Relaxed surfaces of Y2BiO2 (I4/mmm)

Miller indices refer to the conventional cell with roughly a = 3.9 Å, c = 13.5 Å. A slab's termination, or an adsorbate's site, needn't be the most stable one. Unless it was free, the lattice is the bulk crystal's, which may come from another functional.

A (103) slab with H added as an adsorbate (6 Bi, 1 H, 12 O and 12 Y atoms), relaxed in RPBE with the first 18 atoms held:
31
Lattice="7.8446 0 0 -1.9611 9.0458 0 0 0 22.7483" pbc="T T F"
O 1.961 2.578 6.364
O 5.883 2.578 6.364
Y 0 3.386 7.051
Y 3.922 3.386 7.051
Bi 1.961 6.437 7.116
Bi 5.883 6.437 7.116
Y 1.961 0.504 7.264
Y 5.883 0.504 7.264
O 0 1.334 7.894
O 3.922 1.334 7.894
O 1.961 0.088 9.412
O 5.883 0.088 9.412
Bi 1.961 3.944 10.124
Bi 5.883 3.944 10.124
Y 0 6.977 10.075
Y 3.922 6.977 10.075
Y 0 0.91 10.173
Y 3.922 0.91 10.173
O 1.951 7.833 10.871
O 5.895 7.832 10.868
O 0.001 6.479 12.254
O 3.924 6.705 12.451
Bi 1.98 1.884 12.732
Bi 5.872 1.811 12.841
Y 1.833 7.43 13.058
Y 6.011 7.43 13.057
Y 3.923 4.684 13.246
Y -0.002 4.565 13.295
O 1.942 5.409 13.964
O 5.904 5.412 13.962
H -0.003 8.157 14.269

A (103) slab with OH added as an adsorbate (6 Bi, 1 H, 13 O and 12 Y atoms), relaxed in RPBE with the first 18 atoms held:
32
Lattice="7.8446 0 0 -1.9611 9.0458 0 0 0 22.7483" pbc="T T F"
O 1.961 2.578 6.364
O 5.883 2.578 6.364
Y 0 3.386 7.051
Y 3.922 3.386 7.051
Bi 1.961 6.437 7.116
Bi 5.883 6.437 7.116
Y 1.961 0.504 7.264
Y 5.883 0.504 7.264
O 0 1.334 7.894
O 3.922 1.334 7.894
O 1.961 0.088 9.412
O 5.883 0.088 9.412
Bi 1.961 3.944 10.124
Bi 5.883 3.944 10.124
Y 0 6.977 10.075
Y 3.922 6.977 10.075
Y 0 0.91 10.173
Y 3.922 0.91 10.173
O 1.944 7.833 10.876
O 5.895 7.832 10.872
O -0.006 6.452 12.244
O 3.916 6.695 12.456
Bi 1.977 1.935 12.675
Bi 5.867 1.798 12.845
Y 1.823 7.405 13.075
Y 6.006 7.405 13.073
Y 3.915 4.666 13.236
Y -0.01 4.547 13.29
O 1.938 5.38 13.966
O 5.89 5.378 13.96
O -0.013 8.101 14.39
H -0.002 8.777 15.082

A (103) slab (6 Bi, 12 O and 12 Y atoms), relaxed in RPBE with the first 18 atoms held:
30
Lattice="7.8446 0 0 -1.9611 9.0458 0 0 0 22.7483" pbc="T T F"
O 1.961 2.578 6.364
O 5.883 2.578 6.364
Y 0 3.386 7.051
Y 3.922 3.386 7.051
Bi 1.961 6.437 7.116
Bi 5.883 6.437 7.116
Y 1.961 0.504 7.264
Y 5.883 0.504 7.264
O 0 1.334 7.894
O 3.922 1.334 7.894
O 1.961 0.088 9.412
O 5.883 0.088 9.412
Bi 1.961 3.944 10.124
Bi 5.883 3.944 10.124
Y 0 6.977 10.075
Y 3.922 6.977 10.075
Y 0 0.91 10.173
Y 3.922 0.91 10.173
O 1.961 7.802 10.839
O 5.884 7.803 10.84
O 0 6.557 12.344
O 3.923 6.566 12.356
Y 1.96 7.371 12.988
Y 5.886 7.372 12.988
Bi 1.964 1.458 13.129
Bi 5.883 1.468 13.107
Y -0.001 4.498 13.152
Y 3.925 4.502 13.152
O 1.96 5.299 13.855
O 5.886 5.302 13.861
